Relaxed structures: amorphous SiO2/HfO2 with an oxide layer of 50% Tc and 50% Zr

Each slab has the added oxide between SiO2 below and HfO2 above. Learned potentials melted, quenched and relaxed it. DFT then relaxed only its middle, for up to 12 steps.

A slab (Hf24O118Si24Tc4Zr4), relaxed in r2SCAN:
174
Lattice="10.5 0 0 0 10.5 0 0 0 31" pbc="T T F"
O 9.98 6.447 5.348
O 8.835 9.25 5.369
O 1.002 4.284 5.694
O 8.344 1.584 5.775
Si 9.176 7.733 5.987
O 4.013 0.08 6.15
O 3.7 4.014 6.112
O 8.813 4.104 6.09
O 5.351 8.254 6.143
O 2.123 1.965 6.215
Si 10.143 5.045 6.189
O 7.734 7.048 6.179
Si 8.335 0.041 6.298
O 6.27 3.27 6.36
Si 2.203 3.553 6.52
Si 7.845 2.907 6.611
O 1.362 9.98 6.574
O 6.756 10.362 6.637
O 5.545 5.747 6.73
Si 2.582 0.539 6.802
Si 5.262 9.753 6.766
Si 5.084 4.227 6.928
Si 6.294 7.138 6.86
O 10.095 8.07 7.283
O 9.394 0.018 7.553
Si 0.196 9.522 7.639
O 10.331 5.324 7.791
O 1.98 3.914 8.108
O 7.871 2.614 8.226
O 2.798 0.661 8.402
O 6.611 7.559 8.407
O 4.989 9.603 8.353
O 4.756 4.007 8.498
Si 0.583 4.335 8.838
O 10.26 2.956 9.01
O 0.914 9.46 9.088
Si 5.758 8.571 9.358
Si 8.772 2.657 9.576
Si 2.004 0.058 9.652
Si 4.811 4.377 10.058
O 0.653 5.092 10.246
O 1.423 1.391 10.333
O 4.599 7.905 10.275
O 6.765 9.214 10.449
O 8.842 1.272 10.455
O 8.243 3.88 10.469
O 6.143 5.143 10.45
O 3.436 5.184 10.466
O 2.95 9.9 10.782
O 4.608 3.015 10.993
O 7.688 6.846 11.25
Si 7.677 5.162 11.364
Si 3.6 8.558 11.377
O 2.46 7.43 11.581
Si 7.635 8.4 11.588
O 9.025 9.258 11.566
Si 9.155 0.372 11.783
Si 0.218 4.73 11.782
Si 2.861 5.893 11.789
Si 1.129 1.792 11.857
O 0.257 3.122 11.992
O 9.276 5.279 12.172
Si 4.148 2.315 12.349
O 0.162 0.602 12.385
O 2.582 2.021 12.578
O 1.603 5.223 12.559
O 5.059 1.056 12.681
O 6.816 4.63 12.73
O 4.24 5.901 12.793
O 4.291 8.793 12.826
O 8.071 0.759 12.93
O 6.922 8.632 13.075
Si 5.374 4.838 13.35
O 4.564 3.413 13.636
Zr 6.425 0.135 13.716
Zr 5.132 7.696 14.292
O 5.618 5.642 14.746
O 8.369 5.434 14.982
O 10.045 0.785 15.064
O 3.575 0.847 15.347
O 5.772 9.411 15.328
O 6.377 1.493 15.351
O 3.69 7.84 15.546
O 1.312 9.219 15.51
Zr 4.677 2.363 15.706
O 8.908 8.869 15.999
Tc 10.33 9.929 15.994
Tc 7.194 5.489 16.146
O 6.435 3.868 16.291
O 6.586 7.191 16.325
Zr 3.655 9.644 16.389
O 0.251 4.922 16.53
O 8.963 2.813 16.814
Hf 7.024 9.109 17.209
O 1.229 2.559 17.438
Tc 10.379 3.589 17.469
O 7.971 0.339 17.599
O 4.979 2.023 17.62
Hf 7.03 2.108 17.627
O 8.076 5.46 17.618
O 0.166 10.437 17.591
O 5.198 9.724 17.826
O 4.836 5.058 18.015
O 2.717 10.236 18.023
O 7.427 3.396 19.04
O 9.997 4.118 19.105
O 7.465 8.83 19.104
O 3.665 7.109 19.311
Hf 1.291 0.428 19.397
Hf 4.433 0.366 19.463
O 9.982 1.535 19.497
O 2.89 1.806 19.475
O 6.391 6.625 19.468
O 9.589 6.639 19.515
O 6.524 1.1 19.561
Tc 4.724 5.669 19.574
Hf 8.107 5.352 19.841
Hf 8.499 0.062 19.875
O 10.366 9.521 19.977
O 3.523 4.618 20.289
O 2.667 9.877 20.48
O 5.929 4.573 20.62
O 5.056 9.352 20.716
Hf 6.66 2.701 20.966
Hf 9.936 7.843 20.989
Hf 6.6 8.093 21.001
Hf 2.789 2.879 21.133
Hf 10.09 2.887 21.059
Hf 3.169 8.088 21.093
O 1.181 4.013 21.195
O 8.426 4.005 21.312
O 4.758 1.799 21.363
O 1.355 7.234 21.432
O 8.25 9.25 21.4
O 1.236 1.449 21.477
O 8.297 1.441 21.474
O 8.149 6.674 21.537
O 4.821 6.854 21.549
O 3.035 2.681 23.166
O 6.539 2.685 23.168
O 10.036 2.682 23.163
O 3.05 7.935 23.173
O 6.545 7.936 23.178
O 10.041 7.931 23.175
O 3.041 0.159 23.363
O 6.542 0.162 23.369
O 10.041 0.158 23.357
O 3.041 5.411 23.361
O 6.541 5.412 23.368
O 10.041 5.411 23.361
Hf 1.29 1.276 23.647
Hf 4.79 1.277 23.654
Hf 8.292 1.277 23.651
Hf 1.292 6.527 23.656
Hf 4.793 6.528 23.66
Hf 8.293 6.53 23.661
Hf 3.037 3.941 24.747
Hf 10.039 3.94 24.745
Hf 6.54 3.942 24.752
Hf 3.042 9.193 24.755
Hf 6.543 9.194 24.759
Hf 10.043 9.195 24.753
O 1.288 2.651 25.116
O 4.788 2.651 25.121
O 8.29 2.653 25.12
O 1.295 7.902 25.125
O 4.793 7.904 25.13
O 8.293 7.903 25.133
O 1.29 5.091 25.176
O 4.787 5.091 25.183
O 8.292 5.092 25.181
O 1.289 10.345 25.178
O 4.789 10.344 25.183
O 8.296 10.345 25.18

A slab (Hf24O118Si24Tc4Zr4), relaxed in r2SCAN:
174
Lattice="10.5 0 0 0 10.5 0 0 0 31" pbc="T T F"
O 6.786 10.088 5.345
O 9.535 0.22 5.55
O 4.285 0.281 5.538
O 1.712 0.873 5.473
O 4.627 8.132 5.604
O 7.779 2.079 5.904
O 3.583 2.873 5.896
O 4.343 5.45 5.851
O 2.183 6.984 5.919
Si 5.308 9.598 5.955
Si 8.001 0.454 6.082
Si 3.167 1.306 6.105
O 9.868 6.897 6.229
Si 0.483 0.132 6.285
Si 3.774 6.914 6.316
O 8.024 4.979 6.495
O 0.832 9.074 6.558
Si 4.42 4.039 6.679
Si 0.841 7.464 6.707
Si 7.532 3.424 6.828
O 5.934 3.531 6.886
Si 8.569 6.41 7.118
O 7.524 7.674 7.36
O 5.565 9.463 7.552
O 7.997 10.326 7.612
O 0.487 0.898 7.731
O 3.092 1.121 7.711
O 3.866 6.94 7.96
Si 7.041 9.083 8.114
O 8.294 2.97 8.179
O 3.903 4.361 8.194
O 1.005 6.893 8.231
O 9.058 6.115 8.629
Si 1.804 0.98 8.676
O 0.054 4.271 8.903
Si 3.947 5.738 9.067
Si 0.062 5.905 9.106
Si 9.261 3.399 9.412
O 1.865 2.337 9.56
O 6.843 8.56 9.643
O 5.421 6.091 9.718
O 1.966 10.256 9.707
O 5.735 2.577 10.073
O 2.847 5.633 10.239
O 9.954 2.335 10.424
O 8.14 4.08 10.46
Si 6.037 7.398 10.528
O 0.333 6.157 10.661
Si 1.021 2.506 10.93
O 4.715 8.117 11.157
Tc 6.731 3.206 11.251
Si 1.662 5.51 11.348
Si 2.14 10.357 11.325
O 1.368 3.928 11.644
O 6.956 6.845 11.723
O 1.394 1.22 11.847
O 3.693 10.407 11.822
O 1.466 8.987 11.851
O 7.275 1.93 12.169
O 5.834 4.313 12.213
Si 4.482 9.104 12.42
O 1.92 6.414 12.654
Si 1.87 7.995 13.078
O 5.941 9.409 13.053
Zr 6.906 5.868 13.515
O 3.41 8.411 13.459
O 8.692 9.345 13.713
O 8.188 4.379 13.889
O 0.724 8.255 14.184
Si 7.122 9.146 14.161
O 7.043 7.612 14.688
Si 10.015 9.231 14.706
O 4.025 1.122 14.814
O 5.568 5.488 14.811
O 0.127 0.228 14.898
O 10.484 5.649 15.215
O 1.495 3.189 15.271
O 6.756 10.267 15.289
O 7.097 2.499 15.41
Si 8.165 3.776 15.411
O 2.592 5.621 15.872
O 9.516 3.095 15.962
Tc 1.164 4.765 16.017
O 4.322 7.52 15.995
O 9.496 8.7 16.141
Si 6.991 1.095 16.187
O 4.279 3.4 16.169
Zr 0.314 1.615 16.262
Tc 4.034 1.773 16.352
O 7.757 5.028 16.361
Zr 6.204 6.244 16.596
O 8.246 0.738 17.119
O 2.469 1.63 17.076
O 3.706 9.903 17.131
O 5.635 1.223 17.173
Tc 3.478 8.239 17.303
O 1.812 7.885 17.423
O 0.834 4.545 17.728
Zr 8.534 9.321 17.749
O 6.95 8.017 17.765
O 0.25 0.717 17.958
O 5.498 5.119 18.007
O 4.319 7.548 18.671
O 9.747 9.114 19.318
O 4.824 2.665 19.608
O 7.348 2.717 19.64
O 10.004 6.267 19.639
O 7.369 9.91 19.588
O 2.09 2.814 19.674
O 10.1 2.86 19.654
Hf 6.101 4.366 19.747
O 2.049 6.279 19.749
O 4.862 9.908 19.693
Hf 0.863 1.173 19.811
Hf 6.122 8.186 19.802
O 1.909 9.733 19.78
O 7.026 6.278 19.868
Hf 0.734 4.552 19.953
Hf 0.769 7.917 20.038
Hf 6 1.069 20.084
O 4.565 4.716 21.029
O 9.859 0.871 21.147
Hf 8.714 2.769 21.148
Hf 3.443 2.8 21.152
Hf 8.623 6.233 21.171
O 4.596 7.898 21.195
Hf 8.726 9.694 21.193
Hf 3.415 9.8 21.168
Hf 3.359 6.304 21.255
O 4.596 1.06 21.539
O 9.823 4.546 21.455
O 9.887 7.999 21.547
O 7.341 1.005 21.65
O 2.106 1.063 21.597
O 7.323 4.44 21.6
O 2.057 4.505 21.647
O 7.302 8.141 21.562
O 2.073 8.029 21.678
O 3.218 2.777 23.304
O 8.469 2.773 23.3
O 3.218 6.276 23.303
O 8.467 6.272 23.301
O 3.218 9.774 23.303
O 8.467 9.771 23.301
O 0.689 2.773 23.5
O 5.94 2.772 23.498
O 0.69 6.274 23.498
O 5.939 6.272 23.496
O 0.69 9.775 23.499
O 5.939 9.773 23.496
Hf 1.802 1.024 23.787
Hf 7.052 1.022 23.783
Hf 1.803 4.526 23.787
Hf 7.053 4.522 23.783
Hf 1.804 8.025 23.786
Hf 7.052 8.023 23.784
Hf 4.467 2.773 24.888
Hf 9.715 2.772 24.887
Hf 4.466 6.272 24.887
Hf 9.715 6.272 24.887
Hf 4.466 9.772 24.888
Hf 9.716 9.771 24.888
O 0.36 1.022 25.311
O 3.169 1.026 25.261
O 5.611 1.022 25.309
O 8.418 1.025 25.259
O 0.359 4.523 25.309
O 3.169 4.529 25.263
O 5.611 4.521 25.309
O 8.418 4.524 25.259
O 0.36 8.023 25.311
O 3.169 8.025 25.262
O 5.612 8.022 25.307
O 8.418 8.023 25.259

A slab (Hf24O118Si24Tc4Zr4), relaxed in r2SCAN:
174
Lattice="10.5 0 0 0 10.5 0 0 0 31" pbc="T T F"
O 10.209 9.089 5.39
O 7.659 10.104 5.381
O 9.969 1.146 5.478
O 5.818 1.536 5.495
O 5.078 9.391 5.455
O 4.571 6.675 5.572
O 2.568 8.235 5.591
O 1.618 2.688 5.741
O 4.926 4.071 5.942
Si 9.177 10.267 5.911
Si 6.171 0 5.956
O 2.42 5.132 5.982
Si 4.148 8.184 6.045
O 7.561 3.459 6.13
Si 1.2 8.951 6.105
O 1.77 10.483 6.117
Si 0.911 1.338 6.247
Si 6.017 2.934 6.335
Si 4.015 5.354 6.36
Si 1.333 4.062 6.575
O 10.188 4.301 6.582
Si 8.727 3.839 7.219
O 0.701 8.116 7.409
O 6.209 0.022 7.587
O 9.097 10.41 7.551
O 4.386 8.223 7.667
O 0.667 1.459 7.846
O 5.759 2.565 7.905
O 4.184 5.686 7.968
O 1.819 3.884 8.097
O 8.077 5.046 8.081
O 8.884 2.545 8.193
Si 9.695 1.157 8.437
Si 5.887 1.155 8.696
Si 4.749 7.035 8.728
O 6.361 6.863 8.938
Si 0.97 7.788 8.943
O 0.989 6.15 9.153
Si 7.372 5.686 9.337
O 4.439 0.943 9.425
O 2.327 8.486 9.417
Si 1.5 4.628 9.512
O 9.922 1.062 10.01
O 6.921 1.196 9.984
O 10.37 8.445 9.954
O 1.971 1.303 10.225
O 6.531 4.641 10.228
O 8.616 6.157 10.223
O 0.483 3.566 10.267
O 4.327 7.277 10.278
O 2.736 4.764 10.547
Si 3.427 0.806 10.676
Si 0.591 1.995 10.7
Si 3.141 8.299 10.803
O 3.567 9.777 11.219
Si 9.961 8.424 11.529
Si 7.149 1.431 11.601
O 8.316 8.229 11.729
Si 6.64 4.471 11.839
Si 8.617 6.599 11.772
O 3.657 1.666 12.032
O 7.25 2.995 12.03
O 2.528 7.422 11.985
O 8.44 0.67 12.151
Zr 3.392 5.594 12.188
O 10.199 6.88 12.15
O 0.298 1.8 12.281
O 0.071 9.666 12.332
O 5.173 4.785 12.399
O 5.971 0.849 12.534
O 7.668 5.559 12.545
Si 9.885 0.566 12.839
Si 4.616 1.292 13.286
O 2.568 4.47 13.646
O 4.432 6.933 14.065
O 4.558 2.65 14.225
O 4.365 0.165 14.415
O 9.774 0.543 14.437
O 1.89 1.963 14.401
Tc 2.817 3.221 14.957
O 7.783 3.699 15.359
O 4.28 4.833 15.589
Tc 4.478 6.505 15.721
O 1.922 3.912 16.245
O 6.163 6.763 16.21
Zr 10.207 0.292 16.344
Zr 4.973 0.654 16.275
O 3.015 7.355 16.275
O 3.598 2.185 16.485
O 0.745 9.143 16.621
O 5.126 9.305 16.946
O 1.066 1.436 16.974
O 6.543 1.709 17.005
O 9.068 2.127 17.017
Tc 7.802 3.312 16.98
O 6.133 4.045 17.442
O 0.461 6.252 17.385
O 8.508 4.846 17.779
Hf 1.603 7.829 17.753
O 8.807 9.989 17.761
O 4.426 6.019 17.857
Hf 6.474 6.014 18.215
Hf 2.386 2.101 18.267
O 4.335 0.85 18.405
Zr 10.439 5.088 18.808
Hf 5.61 2.447 18.935
O 8.024 7.378 18.879
Hf 4.882 9.181 18.895
O 10.459 8.417 19.047
O 2.817 8.932 19.072
O 7.639 2.807 19.194
O 3.782 3.396 19.216
O 1.122 3.501 19.21
Tc 8.787 8.954 19.179
O 1.95 6.245 19.53
O 6.78 9.76 19.488
Hf 3.805 5.355 19.632
O 5.581 7.379 19.558
O 1.71 0.979 19.748
O 5.974 4.912 19.814
O 10.032 5.952 20.539
O 5.852 1.804 20.743
O 8.964 9.613 20.723
O 4.479 9.861 20.932
Hf 2.51 9.969 20.963
O 9.711 2.774 21.125
Hf 7.703 2.842 21.199
Hf 1.098 2.686 21.287
O 4.227 6.029 21.429
Hf 6.152 6.32 21.514
Hf 1.184 6.375 21.488
Hf 6.449 10.122 21.486
O 1.896 4.528 21.824
O 1.951 8.219 21.833
O 6.979 8.157 21.924
O 7.37 4.711 21.977
O 7.745 1.012 22.067
O 2.192 1.14 22.059
O 0.847 2.888 23.634
O 6.098 2.891 23.638
O 0.852 6.391 23.637
O 6.101 6.389 23.638
O 0.85 9.893 23.637
O 6.101 9.892 23.639
O 3.376 2.891 23.836
O 8.626 2.889 23.834
O 3.379 6.389 23.835
O 8.629 6.39 23.832
O 3.379 9.891 23.835
O 8.627 9.89 23.841
Hf 2.265 1.139 24.12
Hf 7.515 1.14 24.124
Hf 2.265 4.64 24.121
Hf 7.515 4.64 24.121
Hf 2.267 8.14 24.121
Hf 7.516 8.139 24.123
Hf 4.851 2.889 25.226
Hf 10.102 2.888 25.222
Hf 4.853 6.388 25.224
Hf 10.101 6.388 25.222
Hf 4.853 9.89 25.224
Hf 10.105 9.889 25.225
O 0.9 1.141 25.594
O 3.707 1.14 25.647
O 6.149 1.141 25.596
O 8.959 1.142 25.649
O 0.897 4.639 25.592
O 3.706 4.64 25.65
O 6.148 4.639 25.595
O 8.957 4.64 25.645
O 0.899 8.141 25.593
O 3.709 8.14 25.646
O 6.149 8.138 25.595
O 8.958 8.137 25.649

A slab (Hf24O118Si24Tc4Zr4), relaxed in r2SCAN:
174
Lattice="10.5 0 0 0 10.5 0 0 0 31" pbc="T T F"
O 7.376 3.233 5.043
O 6.539 0.26 5.451
Si 7.037 1.801 5.828
O 9.09 5.178 5.943
O 6.461 5.6 5.997
Si 7.638 4.477 6.084
O 8.537 1.467 6.356
O 10.352 9.984 6.412
O 4.227 7.091 6.457
O 6.605 8.215 6.515
O 0.634 2.072 6.636
O 5.668 2.308 6.568
O 10.481 7.232 6.671
Si 6.073 9.755 6.667
Si 5.798 6.813 6.826
O 4.453 9.65 6.804
Si 9.944 0.983 6.942
O 2.06 8.692 6.938
O 3.15 3.108 7.033
O 0.946 4.693 7.045
Si 10.15 5.696 7.068
Si 0.469 8.68 7.188
Si 3.575 8.362 7.274
Si 1.544 3.213 7.374
O 7.687 3.846 7.582
Si 4.573 2.698 7.694
O 6.627 10.364 8.083
O 5.784 6.479 8.433
O 9.738 0.863 8.543
O 4.537 1.378 8.65
O 5.279 3.87 8.608
O 9.519 5.755 8.562
O 0.088 8.867 8.77
O 3.736 7.984 8.863
O 1.504 2.949 8.962
Si 6.876 3.673 8.966
Si 5.978 0.838 9.215
O 6.961 2.122 9.469
Si 10.421 10.292 9.539
Si 4.729 6.922 9.613
O 1.442 0.335 9.785
O 7.609 4.665 10.028
Si 8.982 5.58 10.069
Si 1.715 1.893 10.15
O 3.854 5.777 10.418
O 5.75 0.081 10.609
O 5.631 7.627 10.747
O 3.165 2.037 10.843
O 8.7 7.003 10.823
O 9.481 10.277 10.837
O 10.156 4.88 10.943
O 0.575 2.286 11.21
Si 3.505 5.455 12.003
Si 5.867 0.144 12.22
O 1.88 5.573 12.27
Si 3.558 2.321 12.387
Si 0.291 5.134 12.422
Si 8.692 7.328 12.435
Si 5.651 7.609 12.369
Si 9.016 10.413 12.384
O 3.925 3.925 12.464
O 7.457 0.414 12.569
O 4.846 1.346 12.77
Si 0.592 2.212 12.816
O 4.442 6.564 12.816
O 5.437 9.179 12.815
O 7.125 7.114 12.881
O 9.103 8.851 12.875
O 10.025 0.988 13.145
O 9.821 6.303 13.074
O 2.182 1.978 13.252
O 0.173 3.729 13.276
O 2.33 8.576 13.857
O 2.052 6.257 15.245
Tc 2.343 7.904 15.392
O 6.862 6.529 15.763
O 10.364 0.993 15.895
O 7.751 1.934 15.97
O 3.892 8.173 16.149
O 5.888 3.908 16.21
O 1.099 3.518 16.409
O 1.077 8.684 16.358
O 8.077 10.011 16.679
Tc 8.999 1.049 16.845
Zr 5.714 1.749 16.799
O 3.697 2.556 16.838
Tc 6.85 5.237 16.837
O 4.884 0.042 16.883
O 8.431 4.737 17.102
Tc 2.315 3.357 17.542
O 2.755 4.893 18.097
O 6.244 8.482 18.117
Hf 4.345 9.021 18.138
O 9.323 2.084 18.233
O 6.162 5.771 18.35
O 2.674 7.647 18.446
Hf 8.112 8.865 18.446
O 9.816 10.248 18.357
O 6.463 1.703 18.512
O 9.645 7.537 18.468
Zr 1.042 8.972 18.469
O 2.623 10.267 18.501
O 1.748 2.393 18.898
O 4.414 2.343 20.131
O 4.565 7.741 20.07
O 7.84 10.212 20.056
O 4.611 10.29 20.09
Hf 9.588 1.044 20.173
O 8.004 5.179 20.236
O 0.935 5.356 20.197
Hf 2.735 6.581 20.247
O 7.827 7.681 20.198
O 0.912 7.852 20.195
Zr 2.837 1.031 20.268
O 4.362 5.231 20.304
Hf 9.662 6.528 20.334
O 0.905 10.448 20.305
Hf 6.163 1.31 20.509
Zr 6.152 6.39 20.47
O 7.998 2.19 20.697
O 10.403 2.579 21.076
O 2.537 2.684 21.661
Hf 4.283 3.778 21.694
Hf 4.492 9.019 21.743
Hf 7.871 3.894 21.752
Hf 0.984 4.037 21.751
O 2.725 7.924 21.83
Hf 7.889 9.032 21.797
Hf 0.918 9.096 21.811
O 9.659 7.875 21.913
O 6.049 2.763 21.965
O 6.165 7.873 22.035
O 9.586 10.446 22.127
O 2.775 10.455 22.117
O 9.658 5.086 22.205
O 2.693 5.229 22.218
O 6.238 5.217 22.166
O 6.208 10.452 22.179
O 0.931 4.058 23.864
O 4.425 4.059 23.863
O 7.928 4.063 23.858
O 0.926 9.309 23.861
O 4.434 9.31 23.859
O 7.925 9.311 23.861
O 7.929 1.339 24.045
O 0.927 1.334 24.061
O 4.431 1.334 24.054
O 0.931 6.584 24.056
O 4.428 6.586 24.052
O 7.928 6.586 24.054
Hf 2.678 0.221 24.344
Hf 6.181 0.219 24.343
Hf 9.676 0.221 24.345
Hf 2.679 5.469 24.349
Hf 6.177 5.471 24.344
Hf 9.678 5.472 24.344
Hf 0.928 2.807 25.448
Hf 4.43 2.804 25.446
Hf 7.928 2.805 25.44
Hf 0.929 8.055 25.444
Hf 4.43 8.055 25.444
Hf 7.927 8.056 25.445
O 2.678 4.097 25.822
O 6.177 4.096 25.814
O 9.677 4.099 25.815
O 2.679 9.348 25.813
O 6.178 9.347 25.819
O 9.673 9.348 25.816
O 2.68 1.656 25.872
O 6.183 1.654 25.869
O 9.674 1.657 25.871
O 2.68 6.907 25.872
O 6.177 6.905 25.871
O 9.678 6.907 25.87

A slab (Hf24O118Si24Tc4Zr4), relaxed in r2SCAN:
174
Lattice="10.5 0 0 0 10.5 0 0 0 31" pbc="T T F"
O 6.931 1.698 5.29
O 6.355 4.455 5.52
O 7.755 9.486 5.514
O 8.863 3.273 5.639
O 6.727 7.056 5.79
Si 7.271 3.165 5.934
O 9.401 7.14 5.877
Si 6.895 0.259 6.092
O 0.881 2.665 6.127
O 5.298 10.439 6.094
O 4.234 6.1 6.205
Si 8.002 7.991 6.176
Si 5.842 5.8 6.335
O 1.516 6.285 6.343
O 3.029 1.208 6.712
O 3.01 3.944 6.735
Si 10.006 3.238 6.777
Si 2.876 5.554 6.928
Si 10.464 6.344 6.883
Si 2.219 2.569 7.046
O 10.113 4.796 7.222
Si 4.367 0.51 7.298
O 7.133 3.147 7.547
O 7.339 0.576 7.651
O 8.03 8.326 7.761
O 6.109 5.636 7.922
O 9.803 2.257 8.095
O 5.075 1.674 8.2
O 10.271 7.116 8.307
O 4.183 9.731 8.26
Si 6.678 1.872 8.418
O 2.779 5.827 8.528
O 1.797 2.549 8.626
Si 8.895 7.682 8.966
Si 0.438 1.703 9.113
O 0.91 0.143 9.163
O 5.44 7.696 9.288
Si 6.295 6.327 9.384
Si 5.016 9.213 9.585
O 7.886 6.643 9.683
O 1.685 8.171 9.753
O 9.539 8.882 9.803
O 7.364 2.229 9.855
Si 2.212 6.615 9.877
Si 0.589 9.332 10.077
O 6.434 9.914 10.109
O 10.084 1.899 10.477
O 5.762 5.404 10.611
O 1.089 5.845 10.797
O 3.504 6.592 10.815
O 3.991 9.465 10.792
Si 8.537 2.074 10.987
Si 4.438 5.505 11.58
Si 7.072 10.002 11.631
O 0.381 9.711 11.66
O 7.982 0.824 11.833
O 3.739 4.071 11.85
O 8.156 8.871 12.043
O 8.756 3.245 12.098
Si 4.187 9.897 12.348
Si 0.76 6.188 12.375
O 10.173 7.358 12.424
O 3.506 0.838 12.546
Si 9.727 8.885 12.498
O 5.803 9.977 12.631
Zr 2.865 2.638 12.992
O 10.488 4.957 13.041
O 4.681 6.285 12.991
O 0.819 2.537 13.083
Si 10.004 3.448 13.137
O 3.523 8.735 13.225
O 2.059 6.534 13.266
Si 3.501 7.181 13.703
O 9.798 9.441 14.043
O 6.693 4.388 14.39
O 9.242 3.273 14.649
O 3.538 2.875 14.731
O 7.614 7.951 14.75
O 3.75 7.205 15.274
Tc 7.713 3.729 15.513
Tc 8.621 9.104 15.455
O 10.114 5.966 15.646
O 2.05 9.737 15.847
O 7.608 10.427 15.834
O 2.142 4.935 15.995
O 7.043 2.312 16.238
O 5.083 10.181 16.206
O 10.079 0.371 16.257
Hf 4.79 8.271 16.582
Hf 3.654 3.491 16.672
O 8.076 4.81 16.8
Tc 0.774 5.633 16.822
O 9.241 8.393 16.848
Tc 1.155 0.197 16.899
O 1.823 1.78 16.945
O 5.308 4.452 16.987
O 6.297 7.123 17.075
Zr 6.081 0.729 17.509
O 1.146 7.084 17.59
O 4.424 1.976 17.709
O 0.181 4.474 17.99
O 3.861 8.488 18.226
Zr 6.457 5.585 18.273
O 2.78 3.889 18.436
O 6.814 9.607 18.361
O 1.042 9.868 18.444
O 8.034 5.856 19.534
O 5.938 1.572 19.569
O 9.974 2.193 19.611
O 2.417 1.726 19.745
Hf 4.22 2.86 19.712
Hf 1.1 3.349 19.696
O 5.867 7.059 19.724
O 5.502 4.479 19.934
O 2.35 7.065 19.92
O 9.514 7.918 19.94
Zr 7.508 8.539 19.917
Hf 4.159 8.169 20.143
Hf 0.884 8.548 20.178
O 0.427 4.935 20.798
O 2.787 9.469 20.831
O 8.062 10.278 20.784
O 2.885 4.053 20.918
O 5.635 9.381 20.881
Hf 9.475 1.211 21.244
Hf 9.258 6.054 21.223
O 0.43 10.222 21.197
Hf 6.213 0.748 21.349
Hf 2.275 0.771 21.445
Hf 6.237 5.756 21.412
Hf 2.266 5.826 21.459
O 4.275 1.737 21.673
O 4.195 6.823 21.799
O 7.596 7.381 21.794
O 7.713 2.018 21.916
O 0.776 2.193 21.872
O 7.852 4.794 21.86
O 0.672 7.291 21.876
O 2.455 0.846 23.517
O 5.958 0.847 23.516
O 9.453 0.84 23.514
O 2.449 6.095 23.514
O 5.956 6.097 23.512
O 9.459 6.09 23.512
O 2.456 3.371 23.705
O 5.955 3.373 23.703
O 9.455 3.366 23.708
O 2.455 8.621 23.706
O 5.955 8.623 23.703
O 9.457 8.617 23.705
Hf 0.706 2.252 23.997
Hf 4.205 2.256 23.997
Hf 7.704 2.253 23.998
Hf 0.705 7.501 23.998
Hf 4.204 7.507 23.995
Hf 7.704 7.504 23.993
Hf 2.455 4.839 25.096
Hf 5.955 4.84 25.093
Hf 9.455 4.838 25.097
Hf 2.455 10.088 25.098
Hf 5.956 10.089 25.097
Hf 9.455 10.086 25.097
O 0.703 0.878 25.469
O 4.205 0.88 25.468
O 7.706 0.88 25.473
O 0.706 3.687 25.523
O 4.206 3.69 25.523
O 7.702 3.69 25.523
O 0.702 6.128 25.473
O 4.203 6.131 25.464
O 7.704 6.131 25.465
O 0.706 8.937 25.525
O 4.206 8.939 25.524
O 7.704 8.938 25.52
